Relaxed structures from a DFT study of atomic H adsorbed on bare InP(110)

They can include metastable forms and reference structures, such as a clean host or a free molecule. Learned potentials proposed many of the starting structures, and made any amorphous part.

A slab (HIn30P30, net moment 1 μB), relaxed in r2SCAN+rVV10 with the first 24 atoms held:
61
Lattice="12.4857 0 0 0 11.7716 0 0 0 26" pbc="T T F"
P 2.082 1.655 5
P 6.243 1.657 5.001
P 10.404 1.655 5
P 2.081 7.543 5.002
P 6.243 7.545 5.001
P 10.405 7.543 5.002
In 0 0.414 5.651
In 4.163 0.413 5.651
In 8.323 0.413 5.651
In 0 6.3 5.651
In 4.162 6.301 5.651
In 8.323 6.301 5.651
In 2.083 2.927 7.23
In 6.243 2.928 7.231
In 10.403 2.927 7.23
In 2.08 8.813 7.234
In 6.243 8.815 7.232
In 10.406 8.813 7.234
P 0 4.403 7.308
P 4.162 4.407 7.311
P 8.323 4.407 7.311
P 0 10.293 7.313
P 4.161 10.292 7.313
P 8.325 10.292 7.313
In 0.002 0.008 9.399
In 8.327 0.013 9.388
P 2.081 1.505 9.387
P 6.237 1.499 9.365
P 10.405 1.512 9.398
In 0.004 5.867 9.394
In 4.159 5.899 9.393
In 8.324 5.908 9.388
P 2.067 7.376 9.374
P 6.24 7.404 9.401
P 10.422 7.378 9.377
In 4.148 11.767 9.424
In 6.253 2.997 11.448
P 8.342 10.25 11.442
In 10.426 2.952 11.54
P 0.045 4.387 11.476
P 4.152 4.418 11.488
P 8.345 4.436 11.486
In 2.086 8.8 11.512
In 10.432 8.793 11.522
P 0.004 10.307 11.49
P 4.112 10.318 11.509
In 2.124 2.854 11.576
In 6.186 8.84 11.557
H 5.964 0.338 12.252
In 8.542 0.337 13.107
In 0.007 6.29 13.123
In 4.154 6.329 13.138
In 8.326 6.35 13.129
In 0.012 0.434 13.159
P 6.189 1.237 13.335
P 2.034 1.702 13.847
P 10.445 1.718 13.816
P 2.068 7.563 13.772
P 6.237 7.565 13.791
P 10.424 7.557 13.773
In 3.83 11.647 13.757

A slab (HIn30P30, net moment 1 μB), relaxed in r2SCAN+rVV10 with the first 24 atoms held:
61
Lattice="12.4857 0 0 0 11.7716 0 0 0 26" pbc="T T F"
P 2.082 1.655 5
P 6.243 1.657 5.001
P 10.404 1.655 5
P 2.081 7.543 5.002
P 6.243 7.545 5.001
P 10.405 7.543 5.002
In 0 0.414 5.651
In 4.163 0.413 5.651
In 8.323 0.413 5.651
In 0 6.3 5.651
In 4.162 6.301 5.651
In 8.323 6.301 5.651
In 2.083 2.927 7.23
In 6.243 2.928 7.231
In 10.403 2.927 7.23
In 2.08 8.813 7.234
In 6.243 8.815 7.232
In 10.406 8.813 7.234
P 0 4.403 7.308
P 4.162 4.407 7.311
P 8.323 4.407 7.311
P 0 10.293 7.313
P 4.161 10.292 7.313
P 8.325 10.292 7.313
In -0.001 0.02 9.39
In 4.17 0.014 9.393
P 2.085 1.512 9.396
P 6.251 1.509 9.388
P 10.394 1.503 9.382
In 4.179 5.881 9.418
In 8.318 5.892 9.399
In 12.472 5.895 9.378
P 2.084 7.368 9.363
P 6.243 7.393 9.387
P 10.399 7.396 9.398
In 8.319 11.768 9.397
P 12.483 4.368 11.432
In 2.095 8.855 11.434
In 2.137 2.943 11.55
In 6.215 2.945 11.531
In 10.376 2.922 11.53
P 8.313 4.428 11.496
P 4.173 4.461 11.512
In 10.392 8.835 11.542
P 4.18 10.296 11.484
P 8.29 10.274 11.473
P 12.482 10.303 11.479
In 6.214 8.739 11.581
In -0.001 0.45 13.117
In 4.168 0.436 13.134
In 8.312 0.411 13.115
In 12.321 6.221 13.09
In 8.311 6.326 13.17
P 2.14 7.214 13.425
In 4.411 5.813 13.721
P 2.083 1.671 13.784
P 6.248 1.676 13.771
P 10.391 1.663 13.767
P 6.275 7.58 13.843
P 10.395 7.581 13.807
H 1.933 8.106 14.508

A slab (HIn30P30, net moment 1 μB), relaxed in r2SCAN+rVV10 with the first 24 atoms held:
61
Lattice="12.4857 0 0 0 11.7716 0 0 0 26" pbc="T T F"
P 2.082 1.655 5
P 6.243 1.657 5.001
P 10.404 1.655 5
P 2.081 7.543 5.002
P 6.243 7.545 5.001
P 10.405 7.543 5.002
In 0 0.414 5.651
In 4.163 0.413 5.651
In 8.323 0.413 5.651
In 0 6.3 5.651
In 4.162 6.301 5.651
In 8.323 6.301 5.651
In 2.083 2.927 7.23
In 6.243 2.928 7.231
In 10.403 2.927 7.23
In 2.08 8.813 7.234
In 6.243 8.815 7.232
In 10.406 8.813 7.234
P 0 4.403 7.308
P 4.162 4.407 7.311
P 8.323 4.407 7.311
P 0 10.293 7.313
P 4.161 10.292 7.313
P 8.325 10.292 7.313
In 0.005 0.004 9.401
In 4.144 -0.001 9.417
In 8.336 0.007 9.385
P 2.08 1.505 9.381
P 6.24 1.481 9.356
P 10.409 1.507 9.393
In 0.007 5.876 9.396
In 4.155 5.902 9.39
In 8.321 5.899 9.392
P 2.074 7.396 9.39
P 6.24 7.4 9.397
P 10.415 7.38 9.382
In 6.217 2.964 11.444
P 8.333 10.248 11.435
In 10.415 2.939 11.539
P 0.032 4.378 11.468
P 4.14 4.415 11.476
P 8.321 4.402 11.475
In 2.107 8.827 11.54
In 10.434 8.795 11.534
P 0.008 10.304 11.492
P 4.157 10.352 11.508
In 2.111 2.854 11.574
In 6.193 8.828 11.558
In 8.471 0.341 13.1
In 0.011 6.285 13.111
In 4.157 6.318 13.137
In 8.32 6.32 13.115
In 0.017 0.427 13.168
P 6.16 1.29 13.367
In 3.911 11.702 13.704
P 2.071 1.668 13.814
P 10.418 1.686 13.801
P 6.243 7.549 13.786
P 10.416 7.531 13.765
P 2.071 7.55 13.774
H 4.128 10.668 15.067
